Relaxed structures: Fm-3m Au(111) on C2221 Y3TaO7(110)

14 cells of Au(111) on 2 of Y3TaO7(110), with [2-31] along [001]; the film is strained by −3.5% and −3.6% in the plane and +4.7% along its normal. The learned potential PET-MAD placed the film on the substrate, for up to three pairs of terminations. DFT then relaxed up to 6 Å on each side of the interface, with the rest of the substrate held and the rest of the film rigid, and the same atoms of each slab alone.

The interface (Au70O84Ta12Y36), relaxed in r2SCAN+rVV10:
202
Lattice="0 7.4245 0 -12.8481 0 0 0 0 43.2" pbc="T T F"
O -9.116 2.911 6.596
O -2.692 2.911 6.596
O -6.574 3.998 7.77
O -0.15 3.998 7.77
O -6.636 7.154 7.756
O -0.212 7.154 7.756
O -9.013 5.577 7.865
O -2.589 5.577 7.865
O -10.273 0.383 8.035
O -3.849 0.383 8.035
Ta -8.492 3.655 8.068
Ta -2.068 3.655 8.068
Y -11.876 1.955 8.205
Y -5.452 1.955 8.205
Y -11.462 5.593 8.208
Y -5.038 5.593 8.208
Ta -8.443 7.366 8.393
Ta -2.019 7.366 8.393
O -7.814 1.823 8.739
O -1.39 1.823 8.739
O -10.462 3.604 8.817
O -4.038 3.604 8.817
O -8.434 7.16 10.237
O -2.01 7.16 10.237
O -11.773 1.746 10.334
O -5.349 1.746 10.334
O -8.305 3.871 10.271
O -1.881 3.871 10.271
O -11.733 5.653 10.39
O -5.309 5.653 10.39
Y -7.485 1.853 11.057
Y -1.061 1.853 11.057
Y -10.441 3.727 11.058
Y -4.017 3.727 11.058
Y -10.739 0 11.512
Y -4.315 0 11.512
Y -7.357 5.468 11.466
Y -0.933 5.468 11.466
O -9.542 1.867 12.083
O -3.118 1.867 12.083
O -9.446 5.568 12.137
O -3.022 5.568 12.137
O -6.532 0.188 12.342
O -0.108 0.188 12.342
O -6.658 3.405 12.438
O -0.234 3.405 12.438
O -10.857 7.236 13.835
O -4.433 7.236 13.835
O -6.94 5.568 13.921
O -0.516 5.568 13.921
O -10.906 4.02 13.986
O -4.482 4.02 13.986
Ta -12.794 0 14.336
Ta -6.37 0 14.336
Y -9.802 1.91 14.327
Y -3.378 1.91 14.327
Ta -12.786 3.712 14.324
Ta -6.362 3.712 14.324
Y -9.354 5.622 14.332
Y -2.93 5.622 14.332
O -8.249 0.308 14.673
O -1.825 0.308 14.673
O -12.216 1.856 14.738
O -5.792 1.856 14.738
O -8.299 3.524 14.824
O -1.875 3.524 14.824
O -12.498 7.117 16.222
O -6.074 7.117 16.222
O -12.624 3.9 16.318
O -6.2 3.9 16.318
O -9.71 1.856 16.522
O -3.286 1.856 16.522
O -9.627 5.568 16.581
O -3.203 5.568 16.581
Y -11.814 1.802 17.154
Y -5.39 1.802 17.154
Y -8.414 3.712 17.206
Y -1.99 3.712 17.206
Y -8.64 0 17.523
Y -2.216 0 17.523
Y -11.663 5.515 17.576
Y -5.239 5.515 17.576
O -7.426 1.856 18.148
O -1.002 1.856 18.148
O -7.343 5.568 18.207
O -0.919 5.568 18.207
O -10.853 0.188 18.412
O -4.429 0.188 18.412
O -10.979 3.405 18.508
O -4.555 3.405 18.508
O -2.343 3.963 19.948
O -8.755 7.229 19.91
O -2.332 7.226 19.914
O -8.769 3.965 19.962
O -11.246 5.566 19.994
O -4.82 5.567 19.998
Ta -10.686 0 20.387
Ta -4.263 0.003 20.391
Y -7.7 1.918 20.41
Y -1.281 1.92 20.406
Ta -10.638 3.708 20.393
Ta -4.21 3.709 20.393
Y -7.258 5.575 20.396
Y -0.835 5.569 20.393
O -10.13 1.843 20.8
O -3.703 1.843 20.793
O -12.588 0.272 20.876
O -6.163 0.269 20.881
O -12.558 3.488 20.858
O -6.134 3.491 20.86
O -10.348 7.086 22.256
O -3.922 7.102 22.265
O -10.412 3.904 22.408
O -3.967 3.895 22.397
O -7.711 2.076 22.593
O -1.278 2.088 22.592
O -7.591 5.436 22.576
O -1.164 5.422 22.567
Y -12.606 3.702 23.201
Y -6.182 3.7 23.192
Y -0.105 0.017 23.336
Y -9.701 1.624 23.285
Y -3.271 1.643 23.302
Y -6.53 7.423 23.377
Y -9.576 5.601 23.678
Y -3.142 5.607 23.664
O -11.746 1.766 23.939
O -5.337 1.776 23.923
O -5.321 5.622 24.175
O -11.784 5.682 24.194
O -8.555 0.029 24.286
O -2.1 0.042 24.274
Au -2.968 2.981 26.297
Au -5.728 2.431 26.45
Au -7.584 4.539 26.363
Au -4.846 5.098 26.443
Au -11.242 1.377 26.519
Au -8.47 1.919 26.49
Au -0.244 3.478 26.482
Au -10.285 3.993 26.453
Au -12.135 6.109 26.462
Au -3.892 0.34 26.644
Au -1.152 0.838 26.56
Au -2.061 5.569 26.6
Au -9.372 6.673 26.659
Au -6.636 7.217 26.703
Au -4.485 3.51 28.924
Au -12.756 1.908 29.012
Au -10.008 2.435 29.036
Au -7.239 2.97 29.005
Au -11.83 4.552 28.984
Au -9.076 5.079 29.049
Au -6.329 5.598 29.032
Au -3.58 6.144 29.032
Au -0.811 6.67 28.995
Au -10.932 7.203 29.001
Au -8.171 0.332 29.081
Au -5.403 0.87 29.078
Au -2.651 1.391 29.055
Au -1.739 4.021 29.069
Au -12.428 0.335 31.492
Au -9.675 0.866 31.492
Au -6.922 1.396 31.492
Au -4.168 1.926 31.492
Au -1.415 2.457 31.492
Au -11.51 2.987 31.492
Au -8.757 3.517 31.492
Au -6.004 4.047 31.492
Au -3.251 4.578 31.492
Au -0.497 5.108 31.492
Au -10.592 5.638 31.492
Au -7.839 6.169 31.492
Au -5.086 6.699 31.492
Au -2.333 7.229 31.492
Au -3.863 0.342 33.989
Au -1.11 0.872 33.989
Au -11.205 1.403 33.989
Au -8.452 1.933 33.989
Au -5.699 2.463 33.989
Au -2.946 2.994 33.989
Au -0.193 3.524 33.989
Au -10.287 4.054 33.989
Au -7.534 4.585 33.989
Au -4.781 5.115 33.989
Au -2.028 5.645 33.989
Au -12.123 6.176 33.989
Au -9.37 6.706 33.989
Au -6.617 7.236 33.989
Au -8.148 0.342 36.548
Au -5.395 0.872 36.548
Au -2.642 1.403 36.548
Au -12.736 1.933 36.548
Au -9.983 2.463 36.548
Au -7.23 2.993 36.548
Au -4.477 3.524 36.548
Au -1.724 4.054 36.548
Au -11.819 4.584 36.548
Au -9.066 5.115 36.548
Au -6.313 5.645 36.548
Au -3.559 6.175 36.548
Au -0.806 6.706 36.548
Au -10.901 7.236 36.548

The strained slab of Fm-3m Au(111) alone (Au70), relaxed in r2SCAN+rVV10:
70
Lattice="0 7.4245 0 -12.8481 0 0 0 0 24" pbc="T T F"
Au -3.862 0.315 6.986
Au -1.108 0.845 6.985
Au -11.203 1.376 6.986
Au -8.45 1.906 6.986
Au -5.697 2.436 6.985
Au -2.944 2.966 6.987
Au -0.191 3.497 6.985
Au -10.286 4.027 6.985
Au -7.533 4.557 6.986
Au -4.779 5.088 6.985
Au -2.026 5.618 6.986
Au -12.121 6.149 6.986
Au -9.368 6.679 6.985
Au -6.615 7.209 6.986
Au -8.147 0.323 9.532
Au -5.394 0.853 9.532
Au -2.641 1.383 9.531
Au -12.735 1.914 9.532
Au -9.982 2.444 9.532
Au -7.229 2.974 9.531
Au -4.476 3.505 9.531
Au -1.723 4.035 9.531
Au -11.818 4.566 9.531
Au -9.065 5.096 9.531
Au -6.311 5.626 9.532
Au -3.558 6.156 9.532
Au -0.805 6.687 9.532
Au -10.9 7.217 9.532
Au -12.428 0.348 12.007
Au -9.675 0.878 12.007
Au -6.921 1.409 12.007
Au -4.168 1.939 12.007
Au -1.415 2.469 12.007
Au -11.51 3 12.007
Au -8.757 3.53 12.007
Au -6.004 4.06 12.007
Au -3.251 4.591 12.007
Au -0.497 5.121 12.007
Au -10.592 5.651 12.007
Au -7.839 6.182 12.007
Au -5.086 6.712 12.007
Au -2.333 7.242 12.007
Au -3.863 0.355 14.504
Au -1.11 0.885 14.504
Au -11.205 1.416 14.504
Au -8.452 1.946 14.504
Au -5.699 2.476 14.504
Au -2.946 3.006 14.504
Au -0.192 3.537 14.504
Au -10.287 4.067 14.504
Au -7.534 4.598 14.504
Au -4.781 5.128 14.504
Au -2.028 5.658 14.504
Au -12.123 6.189 14.504
Au -9.37 6.719 14.504
Au -6.616 7.249 14.504
Au -8.148 0.355 17.063
Au -5.395 0.885 17.063
Au -2.642 1.415 17.063
Au -12.736 1.946 17.063
Au -9.983 2.476 17.063
Au -7.23 3.006 17.063
Au -4.477 3.537 17.063
Au -1.724 4.067 17.063
Au -11.819 4.597 17.063
Au -9.066 5.128 17.063
Au -6.312 5.658 17.063
Au -3.559 6.188 17.063
Au -0.806 6.718 17.063
Au -10.901 7.249 17.063

The interface (Au70O84Ta12Y36), relaxed in r2SCAN+rVV10:
202
Lattice="0 7.4245 0 -12.8481 0 0 0 0 43.2" pbc="T T F"
O -10.548 3.737 6.775
O -4.124 3.737 6.775
O -7.382 1.874 6.923
O -0.958 1.874 6.923
O -7.415 5.501 7.131
O -0.991 5.501 7.131
Y -9.498 1.954 7.482
Y -3.074 1.954 7.482
Y -12.584 3.684 7.629
Y -6.16 3.684 7.629
Y -9.423 5.281 7.892
Y -2.999 5.281 7.892
Y -6.603 7.416 7.97
Y -0.179 7.416 7.97
O -11.543 1.722 8.543
O -5.119 1.722 8.543
O -11.442 5.785 8.512
O -5.018 5.785 8.512
O -8.778 0.171 8.75
O -2.354 0.171 8.75
O -8.801 3.376 8.906
O -2.377 3.376 8.906
O -6.569 3.981 10.288
O -0.145 3.981 10.288
O -6.606 7.205 10.285
O -0.182 7.205 10.285
O -9.032 5.548 10.359
O -2.607 5.548 10.359
Y -11.878 1.871 10.727
Y -5.454 1.871 10.727
Y -11.466 5.624 10.71
Y -5.042 5.624 10.71
Ta -8.446 3.713 10.779
Ta -2.022 3.713 10.779
Ta -8.531 7.417 10.754
Ta -2.107 7.417 10.754
O -10.393 0.242 11.2
O -3.969 0.242 11.2
O -7.907 1.852 11.165
O -1.483 1.852 11.165
O -10.393 3.516 11.248
O -3.97 3.516 11.248
O -8.177 7.117 12.638
O -1.753 7.117 12.638
O -8.303 3.9 12.734
O -1.879 3.9 12.734
O -11.813 1.856 12.939
O -5.388 1.856 12.939
O -11.73 5.568 12.997
O -5.306 5.568 12.997
Y -7.493 1.802 13.57
Y -1.069 1.802 13.57
Y -10.516 3.712 13.622
Y -4.092 3.712 13.622
Y -10.742 0 13.94
Y -4.318 0 13.94
Y -7.341 5.515 13.992
Y -0.917 5.515 13.992
O -9.528 1.856 14.565
O -3.105 1.856 14.565
O -9.446 5.568 14.623
O -3.022 5.568 14.623
O -6.532 0.188 14.828
O -0.108 0.188 14.828
O -6.658 3.405 14.924
O -0.234 3.405 14.924
O -10.857 7.236 16.322
O -4.433 7.236 16.322
O -6.94 5.568 16.408
O -0.516 5.568 16.408
O -10.906 4.02 16.473
O -4.482 4.02 16.473
Ta -12.794 0 16.822
Ta -6.37 0 16.822
Y -9.802 1.91 16.814
Y -3.378 1.91 16.814
Ta -12.786 3.712 16.81
Ta -6.362 3.712 16.81
Y -9.354 5.622 16.819
Y -2.93 5.622 16.819
O -8.249 0.308 17.16
O -1.825 0.308 17.16
O -12.216 1.856 17.225
O -5.792 1.856 17.225
O -8.299 3.524 17.31
O -1.875 3.524 17.31
O -12.498 7.117 18.708
O -6.074 7.117 18.708
O -12.624 3.9 18.804
O -6.2 3.9 18.804
O -9.696 1.827 18.999
O -3.29 1.826 18.996
O -9.609 5.576 19.062
O -3.192 5.58 19.052
Y -11.794 1.778 19.654
Y -5.391 1.764 19.653
Y -8.418 3.701 19.658
Y -1.982 3.716 19.663
Y -2.197 0.021 19.988
Y -11.678 5.54 20.076
Y -5.25 5.533 20.065
Y -8.647 7.422 20.073
O -7.412 1.92 20.748
O -0.961 1.955 20.703
O -7.367 5.469 20.804
O -0.95 5.476 20.791
O -4.415 0.138 20.872
O -10.825 0.153 20.873
O -10.716 3.449 20.887
O -4.328 3.423 20.879
O -2.218 7.399 22.179
O -8.666 7.313 22.32
O -11.36 5.535 22.361
O -4.917 5.51 22.368
Ta -4.298 3.636 22.725
Ta -10.72 3.68 22.736
O -2.419 4.029 22.894
Ta -10.691 7.398 22.92
Ta -4.2 7.366 22.88
Y -7.719 1.868 23.005
Y -1.293 1.918 22.955
O -8.861 4.077 23.015
Y -7.258 5.642 22.978
Y -0.937 5.701 22.974
O -3.745 1.834 23.223
O -10.17 1.856 23.215
O -12.553 0.324 23.274
O -6.065 0.284 23.295
O -12.531 3.436 23.296
O -6.126 3.417 23.26
O -3.28 6.469 24.22
O -10.043 6.548 24.414
Au -6.942 2.919 26.175
Au -4.193 3.465 26.218
Au -1.427 3.994 26.205
Au -7.825 0.293 26.298
Au -2.331 1.376 26.304
Au -12.461 1.868 26.267
Au -9.687 2.412 26.29
Au -11.534 4.492 26.314
Au -8.745 5.027 26.339
Au -6.044 5.57 26.259
Au -0.521 6.62 26.303
Au -5.102 0.838 26.352
Au -3.293 6.112 26.402
Au -10.623 7.19 26.47
Au -12.138 0.262 28.818
Au -9.376 0.792 28.828
Au -6.627 1.332 28.84
Au -3.876 1.861 28.814
Au -1.124 2.391 28.845
Au -11.219 2.908 28.818
Au -8.454 3.442 28.834
Au -5.711 3.97 28.8
Au -2.957 4.51 28.789
Au -0.211 5.032 28.82
Au -10.295 5.55 28.831
Au -7.545 6.097 28.82
Au -4.799 6.624 28.812
Au -2.043 7.164 28.812
Au -3.564 0.268 31.287
Au -0.811 0.798 31.287
Au -10.906 1.329 31.287
Au -8.153 1.859 31.287
Au -5.399 2.389 31.287
Au -2.646 2.92 31.287
Au -12.741 3.45 31.287
Au -9.988 3.98 31.287
Au -7.235 4.511 31.287
Au -4.482 5.041 31.287
Au -1.729 5.571 31.287
Au -11.823 6.102 31.287
Au -9.07 6.632 31.287
Au -6.317 7.162 31.287
Au -7.848 0.275 33.784
Au -5.094 0.805 33.784
Au -2.341 1.336 33.784
Au -12.436 1.866 33.784
Au -9.683 2.396 33.784
Au -6.93 2.927 33.784
Au -4.177 3.457 33.784
Au -1.424 3.987 33.784
Au -11.518 4.518 33.784
Au -8.765 5.048 33.784
Au -6.012 5.578 33.784
Au -3.259 6.109 33.784
Au -0.506 6.639 33.784
Au -10.601 7.169 33.784
Au -12.132 0.275 36.344
Au -9.379 0.805 36.344
Au -6.626 1.335 36.344
Au -3.873 1.866 36.344
Au -1.119 2.396 36.344
Au -11.214 2.926 36.344
Au -8.461 3.457 36.344
Au -5.708 3.987 36.344
Au -2.955 4.517 36.344
Au -0.202 5.048 36.344
Au -10.297 5.578 36.344
Au -7.544 6.108 36.344
Au -4.79 6.639 36.344
Au -2.037 7.169 36.344
